Relaxed point defects in Ta2Fe3Si (P63/mmc)

Each is one defect in a periodic cell, named by the atoms that it adds and removes. Nearby atoms may have rearranged, and its site needn't be the most stable one. Unless it was free, the lattice is the bulk crystal's, which may come from another functional.

Cu in place of one Ta atom (CuFe24Si8Ta15, net moment 0.2 μB), relaxed in r2SCAN:
48
Lattice="-4.8018 0 7.917 -4.8018 0 -7.917 4.8018 -8.317 0" pbc="T T T"
Fe -2.398 -5.571 -5.959
Fe -1.223 -7.608 -5.949
Fe -3.631 -3.455 -5.943
Fe -4.802 -1.421 -5.932
Ta 0 -5.545 -4.555
Ta -2.399 -1.385 -4.451
Si 0 -8.316 -3.953
Si -2.401 -4.159 -3.967
Ta -4.802 -2.767 -3.452
Ta -2.387 -6.924 -3.45
Fe 0 -6.896 -1.963
Fe -3.625 -4.868 -1.977
Fe -1.172 -4.865 -1.985
Fe 1.172 -4.865 -1.985
Fe -2.395 -2.743 -1.983
Fe -6.031 -0.706 -1.96
Fe -3.572 -0.706 -1.96
Fe -1.225 -0.71 -1.973
Ta -2.477 -6.889 -0.462
Ta 2.477 -6.889 -0.462
Ta -4.802 -2.859 -0.466
Ta 0 -2.771 -0.497
Si -2.386 -4.148 -0.006
Si 2.386 -4.148 -0.006
Si -4.802 -0.001 0.004
Si 0 -0.018 0.007
Cu -4.802 -5.546 0.527
Ta 0 -5.545 0.484
Ta -7.202 -1.387 0.49
Ta -2.402 -1.387 0.49
Fe -3.579 -7.608 1.968
Fe -1.222 -7.607 1.984
Fe 1.222 -7.607 1.984
Fe -2.403 -5.571 1.958
Fe -5.979 -3.457 1.959
Fe -3.625 -3.457 1.959
Fe -1.171 -3.455 1.974
Fe -4.802 -1.413 1.984
Ta 0 -5.545 3.462
Ta -2.403 -1.385 3.466
Si 0 -8.316 3.968
Si -2.401 -4.159 3.95
Ta -4.802 -2.786 4.444
Ta -2.415 -6.924 4.467
Fe 0 -6.901 5.95
Fe -1.176 -4.868 5.94
Fe -2.406 -2.743 5.934
Fe -3.577 -0.71 5.944

Cu in place of one Fe atom (CuFe23Si8Ta16, net moment 1.6 μB), relaxed in r2SCAN:
48
Lattice="-4.8018 0 7.917 -4.8018 0 -7.917 4.8018 -8.317 0" pbc="T T T"
Fe -1.219 -7.61 -5.936
Fe -2.396 -5.573 -5.936
Fe -3.617 -3.444 -5.936
Fe -4.8 -1.412 -5.936
Ta -0.011 -5.545 -4.451
Ta -2.396 -1.388 -4.454
Si 0.008 -8.311 -3.956
Si -2.396 -4.158 -3.958
Ta -2.396 -6.927 -3.451
Ta -4.798 -2.773 -3.461
Fe 0.005 -6.898 -1.977
Fe -3.621 -4.864 -1.977
Fe -1.171 -4.864 -1.976
Fe 1.181 -4.864 -1.978
Fe -2.395 -2.743 -1.976
Fe -6.022 -0.704 -1.976
Fe -3.571 -0.704 -1.978
Fe -1.22 -0.704 -1.978
Ta -2.396 -6.939 -0.493
Ta 2.406 -6.927 -0.502
Ta -4.795 -2.773 -0.494
Ta 0.003 -2.773 -0.494
Si -4.794 -8.311 0.002
Si 0.003 -8.311 0.001
Si -7.197 -4.158 0.003
Si -2.395 -4.153 0.009
Ta -4.813 -5.545 0.496
Ta 0.022 -5.545 0.496
Ta -7.198 -1.388 0.499
Ta -2.395 -1.377 0.493
Fe -3.573 -7.633 1.981
Fe -1.22 -7.635 1.981
Fe 1.229 -7.61 1.981
Cu -2.397 -5.547 1.981
Fe -5.976 -3.444 1.981
Fe -3.633 -3.415 1.981
Fe -1.158 -3.415 1.981
Fe -4.793 -1.412 1.981
Ta 0.022 -5.545 3.466
Ta -2.396 -1.377 3.469
Si 0.003 -8.311 3.961
Si -2.395 -4.152 3.953
Ta -2.396 -6.939 4.455
Ta -4.795 -2.773 4.456
Fe 0.005 -6.898 5.94
Fe -1.171 -4.864 5.938
Fe -2.396 -2.743 5.938
Fe -3.571 -0.704 5.94

Cu in place of one Si atom (CuFe24Si7Ta16), relaxed in r2SCAN:
48
Lattice="-4.8018 0 7.917 -4.8018 0 -7.917 4.8018 -8.317 0" pbc="T T T"
Fe -1.222 -7.604 -5.915
Fe -2.397 -5.57 -5.935
Fe -3.623 -3.449 -5.935
Fe -4.797 -1.415 -5.914
Ta 0.005 -5.542 -4.45
Ta -2.398 -1.384 -4.455
Si -2.394 -4.156 -3.957
Si 0.005 -8.312 -3.938
Ta -2.398 -6.927 -3.458
Ta -4.797 -2.772 -3.452
Fe 0.005 -6.899 -1.97
Fe -3.623 -4.862 -1.979
Fe -1.171 -4.863 -1.977
Fe 1.181 -4.863 -1.977
Fe -2.397 -2.741 -1.979
Fe -6.023 -0.707 -1.972
Fe -3.571 -0.707 -1.972
Fe -1.223 -0.707 -1.998
Ta -2.394 -6.928 -0.493
Ta 2.406 -6.928 -0.492
Ta -4.796 -2.766 -0.49
Ta 0.006 -2.769 -0.494
Cu -4.797 -8.314 0.002
Si 0.005 -8.314 0.002
Si -7.197 -4.156 0.002
Si -2.396 -4.155 0.002
Ta -4.796 -5.541 0.498
Ta 0.006 -5.544 0.494
Ta -7.196 -1.383 0.496
Ta -2.396 -1.383 0.496
Fe -3.569 -7.604 2.002
Fe -1.221 -7.604 1.976
Fe 1.231 -7.604 1.977
Fe -2.394 -5.57 1.982
Fe -5.972 -3.449 1.98
Fe -3.621 -3.449 1.98
Fe -1.169 -3.449 1.982
Fe -4.797 -1.412 1.974
Ta 0.005 -5.54 3.456
Ta -2.395 -1.384 3.462
Si 0.005 -8.316 3.942
Si -2.398 -4.156 3.96
Ta -2.394 -6.928 4.459
Ta -4.797 -2.77 4.454
Fe 0.005 -6.896 5.917
Fe -1.169 -4.862 5.938
Fe -2.394 -2.741 5.938
Fe -3.569 -0.707 5.919
